Relaxed point defects in Sr2Ti6O11N2 (C2/m)

Each is one defect in a periodic cell, named by the atoms that it adds and removes. Nearby atoms may have rearranged, and its site needn't be the most stable one. Unless it was free, the lattice is the bulk crystal's, which may come from another functional.

O in place of one Sr atom (N10O56Sr9Ti30, charge +2), loosely relaxed in r2SCAN:
105
Lattice="6.0362 1.9275 9.1119 1.3809 7.7102 -9.0399 -7.417 9.6377 -0.0719" pbc="T T T"
O -1.141 11.541 -8.224
O -4.083 15.534 -7.968
Sr 0.288 9.64 -6.975
Ti -2.45 11.509 -6.939
N -2.822 13.468 -6.862
O 2.031 7.698 -6.391
O -1.063 7.7 -5.612
O -1.051 11.53 -5.601
O -3.703 11.583 -5.195
Ti -4.213 13.453 -5.179
O -3.674 15.487 -5.239
Ti 3.118 7.691 -4.919
O -2.465 17.332 -3.954
Ti -1.878 7.705 -3.874
O -2.368 9.636 -3.934
Ti -1.868 11.564 -3.895
O -2.392 13.493 -3.909
Ti -1.899 15.404 -3.898
O 2.356 11.503 -3.472
O -5.038 13.508 -3.519
O 2.235 7.689 -3.389
O -0.582 3.84 -2.671
O -0.541 7.694 -2.684
O -0.535 11.579 -2.673
O -0.577 15.424 -2.634
N -3.19 7.712 -2.26
Ti -3.596 9.632 -2.228
N 4.163 9.616 -2.182
Sr -6.372 11.573 -2.243
N -3.177 11.551 -2.245
Ti -3.589 13.464 -2.167
N -3.228 15.406 -2.222
Ti 3.777 11.573 -2.099
Ti 3.815 7.67 -1.984
Sr 1.023 9.633 -2.018
Sr 1.036 13.477 -1.997
Sr 0.986 5.795 -1.925
O -1.758 9.627 -1.062
O -1.889 5.752 -1.024
O -1.905 13.497 -0.968
O -1.947 17.345 -0.994
Ti -1.747 3.851 -0.918
O -4.937 9.627 -0.924
Ti 5.598 9.652 -0.859
Ti -1.698 11.518 -0.867
O -4.923 13.383 -0.885
Ti -1.723 15.397 -0.901
Ti -1.723 7.725 -0.826
O 2.468 7.698 -0.781
O 2.458 11.563 -0.827
O -0.012 3.712 -0.014
O -0.045 7.438 -0.018
O -0.042 11.814 -0.007
O -0.02 15.535 0.036
O 7.349 9.606 0.051
Ti -5.911 9.616 0.666
Ti 1.622 3.855 0.838
O -2.63 7.746 0.783
O -2.609 11.429 0.805
Ti 1.65 15.415 0.835
O 4.877 5.799 0.893
Ti 1.569 7.754 0.94
O 4.869 9.644 0.883
Ti 1.602 11.551 0.902
O 1.837 5.714 0.995
O 1.755 9.639 0.958
O 1.864 13.55 0.975
O 1.934 1.794 1.127
Sr -1.068 5.818 2.011
Sr -1.077 13.478 1.962
Sr 6.32 7.69 2.129
O -0.858 9.74 2.098
N -1.97 9.846 2.148
Ti -3.89 11.748 2.145
N 3.22 3.854 2.232
Ti 3.555 5.837 2.151
Ti -3.848 7.504 2.163
N 3.134 7.715 2.223
Ti 3.57 9.637 2.199
N 3.144 11.556 2.221
O 0.546 11.722 2.648
O 0.526 3.825 2.651
O 0.535 7.593 2.655
O 0.526 15.426 2.677
O 4.963 5.799 3.513
O -2.448 7.605 3.493
O -2.447 11.593 3.464
O 2.355 1.836 3.853
Ti 1.812 3.883 3.927
O 2.312 5.755 3.914
Ti 1.823 7.718 3.903
O 2.297 9.638 3.897
Ti 1.841 11.569 3.872
Ti -3.304 11.559 5.14
O 3.625 3.829 5.168
Ti 4.129 5.776 5.19
O 3.647 7.698 5.179
O 0.998 7.699 5.592
O 1.013 11.583 5.579
O -1.98 11.539 6.382
Sr -0.302 9.624 6.801
N 2.799 5.774 6.864
Ti 2.442 7.724 6.914
O 4.115 3.837 8.073
O 1.107 7.802 8.216

O in place of one Sr atom (N10O56Sr9Ti30, charge -2), loosely relaxed in r2SCAN:
105
Lattice="6.0362 1.9275 9.1119 1.3809 7.7102 -9.0399 -7.417 9.6377 -0.0719" pbc="T T T"
O -1.128 11.579 -8.212
O -4.288 15.411 -8.078
Sr 0.295 9.637 -7.087
Ti -2.464 11.568 -6.922
N -2.865 13.496 -6.853
O 1.835 7.705 -6.346
O -1.025 7.675 -5.615
O -1.021 11.551 -5.587
Ti 3.193 7.687 -5.151
O -3.664 11.547 -5.179
Ti -4.159 13.486 -5.191
O -3.724 15.408 -5.152
Ti -1.82 7.664 -3.878
O -2.31 9.618 -3.939
Ti -1.833 11.56 -3.898
O -2.354 13.469 -3.918
Ti -1.855 15.437 -3.871
O -2.313 17.342 -3.917
O -4.985 13.427 -3.496
O 2.429 7.735 -3.406
O 2.403 11.505 -3.419
O -0.509 3.806 -2.67
O -0.444 7.63 -2.733
O -0.489 11.546 -2.674
O -0.49 15.454 -2.686
N -3.117 7.691 -2.26
Ti -3.537 9.608 -2.23
N 4.275 9.622 -2.163
N -3.132 11.525 -2.194
Ti -3.539 13.469 -2.187
N -3.169 15.414 -2.245
Ti 3.83 7.691 -2.088
Sr 1.081 9.598 -2.059
Ti 3.814 11.553 -2.105
Sr -6.322 11.55 -1.989
Sr 1.056 5.754 -1.867
Sr 1.005 13.477 -1.86
O -1.606 9.583 -1.183
O -1.734 13.507 -1.208
O -1.822 5.745 -1.051
O -1.79 17.329 -0.967
Ti -1.691 3.844 -0.88
O -4.824 9.568 -0.869
Ti -1.634 11.502 -0.856
O -4.847 13.47 -0.872
Ti -1.666 15.37 -0.866
Ti -1.657 7.721 -0.83
O 2.545 7.712 -0.783
Ti 5.737 9.616 -0.803
O 2.52 11.523 -0.791
O 0.025 0.081 -0.013
O 0.024 3.816 -0.024
O 0.018 7.417 -0.033
O 0.019 11.835 -0.021
O 0.011 15.328 0.014
O -2.617 7.672 0.742
O -2.631 12.252 0.734
Ti -5.711 9.611 0.797
O -2.53 15.322 0.813
Ti 1.711 3.831 0.905
Ti 1.648 7.714 0.948
O 4.906 9.604 0.89
O -2.385 10.806 0.889
Ti 1.648 11.519 0.933
Ti 1.722 15.425 0.898
O 1.879 1.902 0.994
O 1.893 5.744 0.988
O 1.82 9.616 0.982
O 1.903 13.495 1.012
Sr -1.085 5.859 1.993
Sr 6.353 7.673 2.058
Ti 3.57 5.734 2.195
Ti -3.787 7.734 2.171
N 3.185 7.683 2.241
N -4.335 9.604 2.241
Ti 3.596 9.609 2.211
Ti -3.789 11.506 2.19
N 3.2 11.541 2.238
Sr -0.972 13.459 2.151
N 3.098 3.84 2.319
O 0.484 3.846 2.668
O 0.576 7.586 2.656
O 0.597 11.631 2.669
O 0.527 15.415 2.699
O 5.002 5.746 3.525
O -2.454 7.556 3.463
O -2.454 11.729 3.472
O 2.34 1.902 3.911
Ti 1.832 3.845 3.892
Ti 1.864 7.687 3.902
O 2.362 9.613 3.909
Ti 1.908 11.535 3.881
O 2.34 5.763 3.952
O 3.67 3.843 5.22
Ti 4.176 5.738 5.228
O 3.706 7.677 5.182
Ti -3.24 11.553 5.177
O 1.053 7.731 5.606
O 1.075 11.545 5.609
O -1.874 11.564 6.372
N 2.856 5.763 6.876
Ti 2.481 7.696 6.925
Sr -0.27 9.626 6.942
O 4.192 3.841 8.135
O 1.165 7.746 8.233

O in place of one Sr atom (N10O56Sr9Ti30, charge -4), loosely relaxed in r2SCAN:
105
Lattice="6.0362 1.9275 9.1119 1.3809 7.7102 -9.0399 -7.417 9.6377 -0.0719" pbc="T T T"
O -1.145 11.645 -8.223
O -4.582 15.412 -8.207
Sr 0.279 9.641 -7.171
Ti -2.473 11.604 -6.922
N -2.917 13.535 -6.88
O 1.821 7.748 -6.368
O -1.038 7.661 -5.627
O -1.047 11.615 -5.621
Ti 3.221 7.732 -5.217
O -3.681 11.571 -5.19
Ti -4.179 13.501 -5.161
O -3.687 15.415 -5.155
Ti -1.83 7.664 -3.888
O -2.314 9.628 -3.947
Ti -1.793 11.569 -3.865
O -2.353 13.475 -3.893
O -2.282 17.344 -3.925
Ti -1.85 15.437 -3.815
O -4.968 13.458 -3.482
O 2.427 7.675 -3.422
O 2.422 11.508 -3.423
O -0.364 11.525 -2.86
O -0.439 7.641 -2.775
O -0.508 3.779 -2.674
O -0.449 15.471 -2.688
N -3.121 7.663 -2.271
Ti 3.792 7.708 -2.159
Ti -3.481 9.615 -2.202
N 4.293 9.607 -2.155
N -3.124 15.449 -2.224
N -3.144 11.522 -2.135
Ti 3.78 11.541 -2.092
Ti -3.47 13.441 -2.116
Sr -6.261 11.563 -1.974
Sr 1.067 5.759 -1.9
Sr 0.944 9.623 -1.907
Sr 0.899 13.431 -1.815
O -1.683 13.527 -1.265
O -1.681 9.551 -1.203
O -1.757 5.729 -1.09
Ti -1.673 3.825 -0.883
O -4.834 9.505 -0.888
O -1.564 17.354 -0.934
O 2.511 3.915 -0.846
Ti -1.691 7.682 -0.812
O 2.587 7.696 -0.772
Ti 5.771 9.607 -0.831
O 2.469 11.53 -0.797
Ti -1.662 15.384 -0.828
Ti -1.821 11.438 -0.425
O 0.042 7.524 -0.095
O 0.024 0.381 -0.024
O 0.016 3.694 0.007
O -0.03 11.76 0.006
O -0.021 15.106 0.076
O -2.798 12.585 0.636
O -2.612 7.539 0.755
Ti -5.742 9.598 0.773
Ti 1.763 3.792 0.916
O 4.854 5.789 0.881
Ti 1.663 7.708 0.932
O 4.913 9.566 0.884
O -5.371 11.531 0.873
Ti 1.677 15.459 0.883
O 1.829 5.744 1.005
O 1.835 9.627 0.975
Ti 1.643 11.553 0.969
O 1.892 13.489 1.012
O -2.246 10.399 1.07
Sr -1.032 5.803 2.024
Ti -3.545 11.421 1.961
Sr 6.313 7.684 2.104
Sr -0.994 13.501 2.116
Ti 3.542 5.725 2.224
Ti -3.712 7.711 2.249
N 3.159 7.697 2.249
N -4.375 9.531 2.187
Ti 3.585 9.621 2.182
N 3.219 11.559 2.225
N 3.103 3.864 2.351
O 0.564 7.601 2.648
O 0.501 3.779 2.653
O 0.607 11.658 2.681
O 0.494 15.44 2.743
O 4.99 5.761 3.526
O -2.396 7.531 3.495
O -2.409 11.766 3.47
O 2.348 1.878 3.94
Ti 1.858 3.778 3.883
Ti 1.864 7.691 3.882
O 2.355 9.629 3.902
Ti 1.917 11.562 3.909
O 2.324 5.771 3.953
Ti -3.217 11.568 5.122
O 3.667 3.841 5.218
Ti 4.155 5.732 5.241
O 3.707 7.673 5.176
O 1.055 7.75 5.599
O 1.085 11.555 5.604
O -1.863 11.606 6.359
N 2.855 5.761 6.865
Ti 2.456 7.682 6.908
Sr -0.243 9.648 6.895
O 4.091 3.855 8.162
O 1.139 7.759 8.23

O in place of one Sr atom (N10O56Sr9Ti30, charge +1, atomic moments summing to 0.8 μB), loosely relaxed in r2SCAN:
105
Lattice="6.0362 1.9275 9.1119 1.3809 7.7102 -9.0399 -7.417 9.6377 -0.0719" pbc="T T T"
O -1.157 11.586 -8.241
O -4.033 15.554 -7.959
Sr 0.281 9.64 -7.015
Ti -2.462 11.515 -6.943
N -2.867 13.452 -6.847
O 2.051 7.704 -6.372
O -1.051 7.704 -5.622
O -1.072 11.53 -5.614
O -3.733 11.575 -5.197
Ti -4.208 13.459 -5.185
O -3.631 15.498 -5.236
Ti 3.16 7.699 -4.919
O -2.382 17.342 -3.991
Ti -1.869 7.71 -3.887
O -2.37 9.633 -3.936
Ti -1.874 11.557 -3.891
O -2.406 13.478 -3.906
Ti -1.871 15.398 -3.909
O 2.351 11.503 -3.457
O -5.03 13.529 -3.513
O 2.277 7.695 -3.386
O -0.565 3.812 -2.689
O -0.521 7.727 -2.706
O -0.527 11.544 -2.698
O -0.546 15.445 -2.648
N -3.173 7.71 -2.262
Ti -3.591 9.632 -2.222
N 4.175 9.621 -2.173
Sr -6.343 11.579 -2.235
N -3.184 11.552 -2.249
Ti -3.569 13.478 -2.179
N -3.203 15.419 -2.239
Ti 3.78 11.578 -2.096
Ti 3.828 7.677 -1.974
Sr 1.051 9.635 -2.002
Sr 1.018 13.458 -1.982
Sr 0.99 5.796 -1.928
O -1.797 5.738 -1.104
O -1.817 13.523 -1.078
O -1.815 9.628 -0.995
O -1.928 17.353 -0.991
Ti -1.723 3.855 -0.917
O -4.942 9.626 -0.929
Ti 5.617 9.66 -0.873
O -4.903 13.408 -0.878
Ti -1.692 15.401 -0.911
Ti -1.707 7.715 -0.845
O 2.499 7.681 -0.768
Ti -1.706 11.531 -0.847
O 2.474 11.572 -0.812
O -0.013 7.472 -0.058
O -0.02 11.808 -0.051
O -0.002 3.646 0.001
O -0.009 15.62 0.035
O 7.357 9.639 0.098
O -2.614 7.515 0.736
Ti -5.887 9.632 0.692
O -2.624 11.728 0.738
Ti 1.65 3.839 0.849
O -2.544 15.395 0.802
Ti 1.662 15.419 0.842
O 1.767 9.633 0.948
O 4.871 9.636 0.881
Ti 1.587 11.531 0.909
O 1.804 5.713 0.994
Ti 1.56 7.749 0.955
O 1.816 13.552 0.981
O -5.415 11.422 1.077
Sr -1.033 5.787 2.022
Sr -1.024 13.468 1.985
Ti 3.56 5.822 2.148
Sr 6.319 7.691 2.091
O -1.454 9.596 2.121
Ti -3.793 7.482 2.156
N 3.141 7.711 2.221
Ti 3.574 9.632 2.189
N -2.602 9.681 2.197
N 3.145 11.556 2.213
Ti -3.794 11.782 2.162
N 3.168 3.885 2.266
O 0.548 11.661 2.634
O 0.516 3.795 2.67
O 0.542 7.606 2.651
O 0.517 15.46 2.686
O 4.957 5.799 3.505
O -2.413 7.429 3.513
O -2.408 11.859 3.529
O 2.405 1.835 3.874
Ti 1.816 3.882 3.929
O 2.297 5.765 3.925
Ti 1.834 7.717 3.898
O 2.315 9.635 3.899
Ti 1.835 11.555 3.868
Ti -3.27 11.585 5.128
O 3.598 3.858 5.203
Ti 4.132 5.769 5.19
O 3.658 7.699 5.172
O 1.017 7.712 5.598
O 1.014 11.57 5.58
O -1.963 11.557 6.416
Sr -0.292 9.621 6.825
N 2.81 5.78 6.874
Ti 2.454 7.716 6.908
O 4.111 3.84 8.091
O 1.131 7.791 8.227

O in place of one Sr atom (N10O56Sr9Ti30, charge -1, atomic moments summing to 0.9 μB), loosely relaxed in r2SCAN:
105
Lattice="6.0362 1.9275 9.1119 1.3809 7.7102 -9.0399 -7.417 9.6377 -0.0719" pbc="T T T"
O -1.132 11.609 -8.236
O -4.379 15.418 -8.11
Sr 0.328 9.655 -7.114
Ti -2.488 11.576 -6.994
N -2.902 13.508 -6.866
O 1.818 7.707 -6.309
O -1.036 7.681 -5.611
O -1.002 11.574 -5.635
O -3.638 11.561 -5.188
Ti -4.201 13.485 -5.209
O -3.74 15.401 -5.161
Ti 3.175 7.656 -5.135
O -2.308 9.632 -3.958
Ti -1.873 11.577 -4.018
Ti -1.815 7.703 -3.874
O -2.357 13.475 -3.927
Ti -1.853 15.415 -3.858
O -2.292 17.331 -3.906
O -5.008 13.442 -3.506
O 2.441 7.715 -3.395
O 2.422 11.513 -3.434
O -0.525 3.829 -2.664
O -0.448 7.704 -2.713
O -0.463 11.589 -2.745
O -0.493 15.388 -2.662
N -3.111 7.728 -2.259
N -3.124 11.543 -2.281
Ti -3.542 9.646 -2.224
Ti -3.572 13.453 -2.187
N -3.151 15.398 -2.242
Ti 3.857 7.674 -2.071
Sr 1.187 9.597 -2.107
N 4.266 9.614 -2.143
Ti 3.857 11.566 -2.078
Sr -6.363 11.564 -2.039
Sr 1.157 13.522 -1.907
Sr 1.035 5.773 -1.849
O -1.796 5.771 -1.073
O -1.688 9.649 -1.085
Ti -1.486 11.544 -1.133
O -1.887 13.457 -1.022
O -1.756 17.318 -0.972
Ti -1.68 3.867 -0.893
O -4.834 9.618 -0.866
O -4.861 13.416 -0.867
Ti -1.66 15.377 -0.86
Ti -1.658 7.745 -0.818
O 2.558 7.704 -0.782
Ti 5.734 9.615 -0.785
O 2.502 11.518 -0.818
O 0.005 0.18 0.01
O 0.021 3.819 -0.009
O 0.015 7.438 -0.024
O -0.004 11.843 -0.018
O 0.009 15.186 -0.006
O -2.653 11.578 0.626
O -2.631 7.635 0.737
Ti -5.741 9.624 0.782
O -2.509 15.405 0.828
Ti 1.723 3.813 0.917
Ti 1.648 7.724 0.948
O 4.903 9.597 0.895
Ti 1.643 11.521 0.913
Ti 1.694 15.454 0.871
O 1.904 5.744 0.988
O 1.825 9.623 0.979
O 1.943 13.495 0.958
O 1.838 1.901 1.071
O -2.243 10.553 1.444
Sr -1.062 5.847 1.997
Sr -1.034 13.458 1.965
Ti 3.566 5.749 2.182
Ti -3.78 7.706 2.179
N 3.18 7.698 2.25
Sr 6.32 7.687 2.158
N -4.354 9.585 2.224
Ti 3.588 9.626 2.21
N 3.19 11.555 2.227
N 3.184 3.824 2.274
Ti -3.835 11.488 2.305
O 0.584 11.685 2.646
O 0.53 3.863 2.678
O 0.577 7.593 2.656
O 0.495 15.372 2.68
O 5.001 5.78 3.53
O -2.457 7.556 3.459
O -2.449 11.822 3.541
O 2.351 1.891 3.945
Ti 1.861 3.865 3.915
O 2.355 5.766 3.944
Ti 1.868 7.708 3.895
O 2.339 9.635 3.901
Ti 1.882 11.548 3.868
O 3.663 3.86 5.246
Ti 4.175 5.763 5.211
O 3.705 7.703 5.188
Ti -3.235 11.552 5.214
O 1.059 7.734 5.606
O 1.071 11.561 5.602
O -1.872 11.558 6.408
N 2.834 5.787 6.891
Ti 2.505 7.733 6.922
Sr -0.256 9.63 6.883
O 4.174 3.853 8.129
O 1.166 7.796 8.22

O in place of one Sr atom (N10O56Sr9Ti30, charge -3, atomic moments summing to 0.9 μB), loosely relaxed in r2SCAN:
105
Lattice="6.0362 1.9275 9.1119 1.3809 7.7102 -9.0399 -7.417 9.6377 -0.0719" pbc="T T T"
O -1.146 11.629 -8.224
O -4.587 15.416 -8.22
Sr 0.276 9.637 -7.153
Ti -2.479 11.595 -6.929
N -2.91 13.54 -6.89
O 1.834 7.739 -6.363
O -1.03 7.663 -5.623
O -1.053 11.61 -5.615
Ti 3.216 7.723 -5.204
O -3.696 11.57 -5.202
Ti -4.171 13.509 -5.177
O -3.681 15.422 -5.161
O -2.324 9.627 -3.95
Ti -1.824 7.666 -3.888
Ti -1.816 11.57 -3.885
O -2.364 13.481 -3.909
O -2.28 17.338 -3.915
Ti -1.842 15.435 -3.815
O -4.988 13.476 -3.494
O 2.432 7.688 -3.42
O 2.42 11.473 -3.42
O -0.443 7.653 -2.755
O -0.432 11.546 -2.795
O -0.517 3.791 -2.671
O -0.455 15.434 -2.668
N -3.121 7.679 -2.268
Ti 3.791 7.699 -2.151
Ti -3.511 9.617 -2.216
N -3.166 11.53 -2.165
Ti -3.516 13.462 -2.166
N -3.118 15.439 -2.224
N 4.302 9.593 -2.141
Ti 3.809 11.531 -2.087
Sr -6.294 11.562 -1.961
Sr 1.044 5.759 -1.885
Sr 0.972 9.646 -1.927
Sr 0.952 13.437 -1.827
O -1.674 9.588 -1.202
O -1.745 13.483 -1.237
O -1.782 5.743 -1.075
Ti -1.693 3.831 -0.885
O -4.851 9.518 -0.894
O -1.556 17.334 -0.912
O 2.553 3.892 -0.811
Ti -1.681 7.71 -0.824
O 2.578 7.683 -0.775
Ti 5.777 9.595 -0.816
O 2.519 11.532 -0.787
Ti -1.654 15.372 -0.824
Ti -1.765 11.506 -0.618
O 0.036 7.506 -0.079
O 0.015 11.702 -0.076
O 0.024 0.382 -0.009
O 0.014 3.729 -0.007
O -0.017 15.074 0.06
O -2.605 7.605 0.753
Ti -5.744 9.594 0.766
O -2.586 12.508 0.792
Ti 1.727 3.813 0.913
O 4.857 5.771 0.881
Ti 1.66 7.712 0.938
O 4.918 9.566 0.885
O -5.4 11.542 0.885
Ti 1.672 15.456 0.88
O 1.833 5.743 1.009
O 1.85 9.618 0.971
O -2.362 10.539 0.965
Ti 1.65 11.538 0.953
O 1.885 13.483 1.021
Sr -1.038 5.812 2.004
Ti -3.675 11.482 2.044
Sr 6.318 7.684 2.102
Ti 3.551 5.724 2.211
N -4.353 9.551 2.19
Ti 3.592 9.613 2.188
N 3.223 11.553 2.223
Sr -0.948 13.49 2.237
N 3.1 3.844 2.325
Ti -3.704 7.716 2.252
N 3.171 7.685 2.25
O 0.568 7.598 2.647
O 0.491 3.793 2.666
O 0.61 11.617 2.659
O 0.507 15.462 2.728
O 4.988 5.748 3.525
O -2.391 7.536 3.495
O -2.426 11.729 3.483
O 2.356 1.881 3.915
Ti 1.843 3.795 3.895
Ti 1.863 7.687 3.885
O 2.363 9.621 3.9
Ti 1.917 11.546 3.895
O 2.326 5.757 3.951
Ti -3.211 11.556 5.144
O 3.672 3.834 5.221
Ti 4.157 5.732 5.237
O 3.705 7.675 5.178
O 1.058 7.744 5.599
O 1.079 11.549 5.592
O -1.855 11.592 6.371
N 2.85 5.763 6.865
Ti 2.464 7.691 6.914
Sr -0.252 9.633 6.899
O 4.116 3.852 8.145
O 1.141 7.759 8.231

O in place of one Ti atom (N10O56Sr10Ti29, charge +2), loosely relaxed in r2SCAN:
105
Lattice="6.0362 1.9275 9.1119 1.3809 7.7102 -9.0399 -7.417 9.6377 -0.0719" pbc="T T T"
O -1.081 11.554 -8.202
O -4.161 15.411 -8.164
Sr 0.405 9.611 -7.157
Ti -2.421 11.534 -6.948
N -2.806 13.496 -6.902
O 1.977 7.673 -6.483
O -1.012 7.703 -5.571
O -1.002 11.628 -5.557
O -3.673 11.591 -5.189
Ti -4.132 13.507 -5.224
O -3.554 15.419 -5.239
Ti 3.211 7.69 -5.059
Ti -1.764 15.446 -4.124
O -2.357 17.256 -3.991
Ti -1.917 7.731 -3.944
O -2.345 9.668 -3.922
Ti -1.855 11.57 -3.937
O -2.385 13.575 -3.864
O 2.089 7.59 -3.71
O -4.985 13.662 -3.575
O 2.436 11.536 -3.464
O -0.565 3.798 -2.675
O -0.569 11.584 -2.66
O -0.634 7.736 -2.645
O -0.652 15.412 -2.639
Sr 1.137 9.604 -2.422
Sr 0.95 5.734 -2.296
N -3.237 7.711 -2.237
Ti -3.646 9.636 -2.194
N -3.282 11.576 -2.241
Ti -3.589 13.343 -2.216
N 4.318 9.546 -2.117
Ti 3.871 11.487 -2.089
Sr -6.442 11.523 -1.982
Sr 1.121 13.427 -2.012
N 4.161 6.787 -1.752
O 3.464 7.69 -1.683
O -2.018 13.604 -1.138
O -1.861 5.771 -1.04
Ti -1.793 7.738 -0.989
O -1.889 9.695 -1.012
Ti -1.68 3.805 -0.891
O 2.519 4.069 -0.874
O -4.949 9.6 -0.945
O 1.272 7.718 -0.773
Ti 5.82 9.532 -0.801
O 2.495 11.451 -0.848
Ti -1.658 11.596 -0.849
Ti -1.396 15.421 -0.762
O -1.189 17.313 -0.739
O 0.036 0.383 -0.007
O 0.024 3.767 -0.022
O 0.009 7.718 -0.029
O -0.001 11.773 -0.013
O 0.057 14.913 0.073
Ti 1.73 3.887 0.831
O -2.384 7.7 0.822
Ti -5.724 9.685 0.827
O -2.474 11.648 0.822
O 4.908 5.85 0.856
O 4.918 9.547 0.886
Ti 1.715 11.546 0.856
Ti 1.791 15.389 0.926
O 1.957 1.973 0.951
O 2.005 13.453 0.994
O 1.861 5.811 1.069
O 1.869 9.628 1.059
Ti 1.672 7.716 1.171
Sr -1.072 5.733 2.027
Ti -3.843 7.758 1.979
N -4.149 9.634 2.06
Sr -1.11 9.681 2.059
Ti -3.813 11.572 2.126
Sr -1.044 13.478 2.099
Ti 3.611 5.758 2.185
Sr 6.329 7.735 2.214
Ti 3.616 9.649 2.175
N 3.206 3.865 2.252
N 3.209 7.71 2.284
N 3.214 11.553 2.255
O 0.548 3.843 2.644
O 0.552 11.562 2.635
O 0.585 15.45 2.624
O 0.548 7.718 2.705
O -2.252 7.698 3.393
O 5.019 5.771 3.533
O -2.42 11.511 3.463
O 2.336 1.89 3.912
Ti 1.865 3.822 3.883
O 2.363 5.765 3.948
Ti 1.872 11.576 3.88
Ti 1.916 7.684 4.024
O 2.36 9.64 3.956
O 3.694 3.789 5.214
Ti 4.138 5.694 5.202
O 3.652 7.694 5.195
Ti -3.266 11.451 5.189
O 0.993 7.68 5.603
O 1.025 11.567 5.551
O -1.881 11.504 6.36
N 2.826 5.743 6.882
Sr -0.252 9.623 6.895
Ti 2.478 7.642 6.976
O 4.162 3.83 8.09
O 1.105 7.708 8.196

O in place of one Ti atom (N10O56Sr10Ti29, charge -2, atomic moments summing to 1.6 μB), loosely relaxed in r2SCAN:
105
Lattice="6.0362 1.9275 9.1119 1.3809 7.7102 -9.0399 -7.417 9.6377 -0.0719" pbc="T T T"
O -1.112 11.546 -8.209
O -4.436 15.389 -8.124
Sr 0.334 9.629 -7.023
Ti -2.462 11.539 -6.928
N -2.921 13.467 -6.847
O 1.956 7.747 -6.494
O -1.026 11.574 -5.569
O -1.023 7.646 -5.539
O -3.675 11.534 -5.171
Ti -4.193 13.454 -5.202
O -3.762 15.415 -5.171
Ti 3.207 7.72 -5.059
O -2.31 17.373 -4.136
O -2.318 9.618 -3.895
Ti -1.878 11.573 -3.894
O -2.339 13.492 -3.898
Ti -1.853 7.694 -3.845
O 2.035 7.792 -3.775
Ti -1.95 15.511 -3.796
O 2.387 11.57 -3.508
O -4.975 13.471 -3.505
O -0.522 3.808 -2.675
O -0.511 15.491 -2.664
O -0.552 7.681 -2.566
O -0.536 11.547 -2.65
N 3.902 9.511 -2.425
Sr 1.334 5.883 -2.314
N -3.186 7.681 -2.237
Ti -3.574 9.629 -2.162
Sr 1.132 9.582 -2.214
N -3.186 11.551 -2.219
Ti -3.48 13.553 -2.153
N -3.083 15.45 -2.218
Ti 3.82 11.691 -2.144
Sr -6.267 11.608 -2.014
Sr 0.954 13.501 -1.872
O 4.158 8.734 -1.488
O -1.775 5.714 -0.977
O -1.865 9.618 -0.968
O -1.852 13.49 -1.007
Ti -1.642 3.806 -0.861
O 2.03 7.668 -0.881
O -4.933 9.556 -0.926
Ti -1.685 11.546 -0.905
O 2.496 11.487 -0.865
Ti -1.658 15.553 -0.888
O 2.521 3.962 -0.832
Ti -1.725 7.655 -0.83
Ti 5.988 9.562 -0.67
O -1.03 17.349 -0.625
O 0.063 0.525 -0.008
O -0.003 3.538 -0.015
O 0.014 11.661 0.014
O -0.001 14.974 0.058
O -0.261 7.791 0.359
O -2.765 7.595 0.725
Ti 1.586 7.715 0.784
O -2.479 11.566 0.822
Ti 1.708 3.889 0.853
O 4.857 5.899 0.857
Ti -5.669 9.591 0.879
Ti 1.704 11.519 0.865
O -5.416 11.58 0.881
Ti 1.644 15.392 0.874
O 1.846 9.636 1.047
O 4.999 9.571 0.972
O 1.946 13.438 1.002
O 1.697 5.773 1.078
Sr -1.061 13.473 1.871
Sr -1.124 9.605 2.011
Ti -3.87 11.574 2.023
Sr -1.071 5.816 2.076
N -4.184 9.613 2.075
N 3.193 3.882 2.201
Ti 3.563 5.822 2.177
Ti -3.846 7.66 2.203
N 3.116 7.703 2.25
Sr 6.4 7.684 2.164
Ti 3.605 9.595 2.209
N 3.213 11.531 2.263
O 0.525 3.826 2.649
O 0.541 11.536 2.666
O 0.482 15.347 2.712
O 0.425 7.735 2.862
O -2.449 7.647 3.412
O -2.323 11.611 3.424
O 4.992 5.787 3.505
O 2.408 1.943 3.87
Ti 1.867 3.868 3.875
O 2.348 5.775 3.931
Ti 1.854 7.705 3.888
Ti 1.877 11.534 3.89
O 2.371 9.621 3.956
Ti -3.221 11.509 4.978
O 3.659 3.829 5.201
Ti 4.192 5.771 5.201
O 3.718 7.68 5.231
O 1.049 7.7 5.643
O 1.041 11.549 5.581
O -2.047 11.517 6.404
N 2.842 5.782 6.871
Ti 2.433 7.713 6.918
Sr -0.248 9.642 6.931
O 4.005 3.746 8.022
O 1.127 7.722 8.241
